Relaxed point defects in YScTe4Cu2 (P3m1)

Each is one defect in a periodic cell, named by the atoms that it adds and removes. Nearby atoms may have rearranged, and its site needn't be the most stable one. Unless it was free, the lattice is the bulk crystal's, which may come from another functional.

One interstitial H atom (Cu14HSc7Te28Y7, charge +1), loosely relaxed in r2SCAN:
57
Lattice="-8.5604 -7.4135 0 -10.7005 3.7068 0 0 0 -13.6518" pbc="T T T"
Y -10.695 -3.697 -13.634
Y -6.428 -3.589 -13.588
Y -12.842 0.03 -13.623
Y -8.565 0.02 -13.633
Y -4.261 0.026 -13.644
Y -10.702 3.662 -13.554
Y -14.944 -3.758 -13.501
Te -12.824 -4.949 -11.671
Te -8.563 -4.94 -11.728
Te -15.01 -1.227 -11.721
Te -10.724 -1.24 -11.716
Te -6.43 -1.201 -11.688
Te -2.161 -1.232 -11.69
Te -8.575 2.464 -11.666
Cu -10.678 -6.176 -10.952
Cu -17.137 -2.466 -10.96
Cu -12.873 -2.461 -10.972
Cu -8.57 -2.462 -10.992
Cu -4.311 -2.468 -10.965
Cu -10.726 1.235 -10.967
Cu -6.419 1.272 -10.945
Te -10.687 -6.152 -8.378
Te -17.109 -2.445 -8.38
Te -12.841 -2.439 -8.389
Te -8.556 -2.444 -8.402
Te -4.272 -2.446 -8.385
Te -10.688 1.257 -8.385
Te -6.407 1.26 -8.37
Sc -8.549 -7.393 -6.836
Sc -14.969 -3.685 -6.828
Sc -10.703 -3.671 -6.847
Sc -6.424 -3.672 -6.843
Sc -12.826 0.029 -6.84
Sc -8.555 0.011 -6.836
Sc -4.267 0.017 -6.829
Te -12.848 -4.947 -5.06
Te -8.598 -4.931 -5.085
Te -14.991 -1.218 -5.078
Te -10.728 -1.238 -5.057
Te -6.441 -1.227 -5.065
Te -2.157 -1.239 -5.066
Te -8.577 2.455 -5.064
Cu -17.144 -2.462 -4.457
Cu -10.716 -6.187 -4.294
Cu -12.871 -2.477 -4.309
Cu -8.577 -2.462 -4.318
Cu -4.303 -2.453 -4.305
Cu -10.724 1.24 -4.301
Cu -6.426 1.25 -4.296
H -15.364 -2.532 -1.792
Te -17.146 -2.356 -1.817
Te -10.613 -6.178 -1.699
Te -12.902 -2.462 -1.704
Te -8.572 -2.446 -1.716
Te -4.283 -2.447 -1.709
Te -10.694 1.26 -1.704
Te -6.411 1.282 -1.693

One interstitial H atom (Cu14HSc7Te28Y7, atomic moments summing to 0.8 μB), loosely relaxed in r2SCAN:
57
Lattice="-8.5604 -7.4135 0 -10.7005 3.7068 0 0 0 -13.6518" pbc="T T T"
Y -6.412 -3.866 -13.629
Y -10.739 -3.716 -13.632
Y -19.111 -3.632 -13.614
Y -15.118 -3.628 -13.621
Y -12.813 0.028 -13.644
Y -8.527 -0.04 -13.641
Y -4.273 -0.003 -13.633
H -17.12 -2.498 -12.963
Te -12.916 -4.95 -11.734
Te -10.712 -1.255 -11.719
Te -6.407 -1.328 -11.74
Te -2.109 -1.212 -11.738
Te -8.671 -4.91 -11.643
Te -14.891 -1.195 -11.637
Te -8.558 2.33 -11.636
Cu -17.125 -2.49 -11.248
Cu -10.799 -6.172 -10.96
Cu -8.578 -2.438 -10.952
Cu -4.22 -2.427 -10.954
Cu -6.398 1.119 -10.952
Cu -10.749 1.192 -10.953
Cu -12.804 -2.511 -10.948
Te -17.109 -2.464 -8.495
Te -10.717 -6.168 -8.376
Te -12.831 -2.458 -8.37
Te -8.566 -2.463 -8.371
Te -4.255 -2.446 -8.366
Te -10.687 1.231 -8.376
Te -6.407 1.206 -8.373
Sc -8.541 -7.394 -6.875
Sc -14.988 -3.715 -6.861
Sc -6.407 -3.703 -6.856
Sc -10.714 -3.698 -6.815
Sc -12.817 0.025 -6.814
Sc -8.546 -0.021 -6.808
Sc -4.267 0.004 -6.78
Te -8.594 -4.956 -5.091
Te -14.978 -1.242 -5.091
Te -8.573 2.427 -5.083
Te -12.864 -4.953 -5.043
Te -10.718 -1.258 -5.028
Te -6.436 -1.27 -5.036
Te -2.14 -1.25 -5.041
Cu -17.131 -2.489 -4.512
Cu -10.723 -6.19 -4.252
Cu -8.577 -2.493 -4.253
Cu -4.279 -2.485 -4.259
Cu -6.433 1.213 -4.256
Cu -12.861 -2.483 -4.25
Cu -10.711 1.219 -4.248
Te -17.114 -2.474 -1.941
Te -10.649 -6.194 -1.673
Te -12.87 -2.466 -1.673
Te -8.543 -2.526 -1.673
Te -4.294 -2.493 -1.676
Te -10.662 1.273 -1.669
Te -6.411 1.26 -1.673

One interstitial H atom (Cu28HSc14Te56Y14, charge -1), relaxed in r2SCAN:
113
Lattice="0 -14.8271 0 -14.9807 3.7068 0 -6.4203 -3.7068 -13.6518" pbc="T T T"
Y -12.823 -14.852 -13.639
Y -17.153 -14.826 -13.642
Y -8.562 -14.796 -13.606
Y -19.283 -11.144 -13.635
Y -14.976 -11.13 -13.621
Y -10.682 -11.083 -13.637
Y -6.433 -11.081 -13.634
Y -17.124 -7.424 -13.611
Y -12.857 -7.423 -13.602
Y -19.225 -3.716 -13.608
Y -14.937 -3.703 -13.636
Te -10.71 -16.094 -11.742
Te -6.422 -16.093 -11.742
Te -17.12 -12.354 -11.713
Te -12.826 -12.358 -11.716
Te -8.562 -12.348 -11.7
Te -19.281 -8.651 -11.713
Te -14.982 -8.663 -11.69
Te -10.668 -8.631 -11.739
Te -6.443 -8.627 -11.742
Te -17.098 -4.947 -11.699
Te -12.811 -4.919 -11.74
Te -19.29 -1.212 -11.744
Te -15.001 -1.23 -11.719
Te -8.564 -4.937 -11.316
Cu -19.247 -13.574 -10.965
Cu -14.974 -13.582 -10.981
Cu -10.693 -13.625 -10.987
Cu -6.434 -13.624 -10.986
Cu -17.139 -9.878 -10.977
Cu -12.808 -9.873 -10.99
Cu -8.555 -9.89 -10.963
Cu -19.276 -6.158 -11.003
Cu -14.938 -6.176 -10.984
Cu -10.745 -6.197 -10.966
Cu -6.384 -6.19 -10.976
Cu -17.161 -2.462 -10.989
Cu -12.873 -2.45 -10.968
Cu -8.567 -2.418 -10.976
Te -14.969 -13.594 -8.388
Te -10.69 -13.59 -8.389
Te -6.417 -13.591 -8.389
Te -17.116 -9.883 -8.384
Te -12.819 -9.881 -8.39
Te -8.552 -9.874 -8.377
Te -4.272 -9.881 -8.399
Te -14.964 -6.182 -8.387
Te -17.115 -2.475 -8.392
Te -12.827 -2.469 -8.381
Te -4.278 -2.472 -8.379
Te -10.715 -6.189 -8.346
Te -6.391 -6.194 -8.35
Te -8.559 -2.438 -8.348
Sc -8.558 -14.809 -6.814
Sc -4.284 -14.827 -6.833
Sc -14.965 -11.116 -6.846
Sc -10.685 -11.119 -6.831
Sc -6.415 -11.116 -6.843
Sc -17.117 -7.403 -6.837
Sc -12.837 -7.42 -6.812
Sc -8.557 -7.409 -6.813
Sc -4.264 -7.425 -6.818
Sc -14.972 -3.711 -6.841
Sc -10.695 -3.705 -6.819
Sc -6.423 -3.71 -6.822
Sc -17.117 -0.008 -6.84
Sc -12.828 -0.002 -6.829
Te -17.118 -12.36 -5.07
Te -8.546 -12.355 -5.051
Te -12.823 -12.34 -5.083
Te -4.297 -12.345 -5.086
Te -6.424 -8.658 -5.058
Te -14.972 -8.646 -5.078
Te -4.276 -4.965 -5.074
Te -17.112 -4.937 -5.056
Te -12.842 -4.94 -5.056
Te -8.562 -4.942 -5.051
Te -14.986 -1.257 -5.081
Te -10.705 -1.233 -5.053
Te -6.434 -1.223 -5.068
Te -10.71 -8.658 -5.046
Cu -2.149 -13.581 -4.378
Cu -4.29 -2.48 -4.374
Cu -14.962 1.229 -4.382
Cu -10.696 -13.583 -4.29
Cu -8.568 -9.886 -4.281
Cu -4.275 -9.877 -4.29
Cu -14.979 -6.182 -4.282
Cu -10.704 -6.18 -4.281
Cu -6.422 -6.183 -4.287
Cu -12.844 -2.466 -4.279
Cu -8.566 -2.469 -4.273
Cu -6.412 -13.589 -4.231
Cu -12.85 -9.88 -4.233
Cu -2.142 -6.181 -4.229
Te -2.131 -13.419 -1.798
Te -4.421 -2.557 -1.794
Te -14.827 1.148 -1.8
Te -6.316 -13.646 -1.655
Te -12.937 -9.933 -1.656
Te -8.56 -9.894 -1.696
Te -4.279 -9.851 -1.703
Te -10.703 -6.189 -1.692
Te -6.433 -6.186 -1.699
Te -14.977 -6.143 -1.698
Te -2.134 -6.063 -1.653
Te -12.821 -2.483 -1.693
Te -8.576 -2.479 -1.688
Te -10.664 1.23 -1.704
H -2.127 -1.237 -0.468
Y -2.131 -3.395 -0.039
Y -4.004 -0.154 -0.041
Y -0.265 -0.156 -0.041
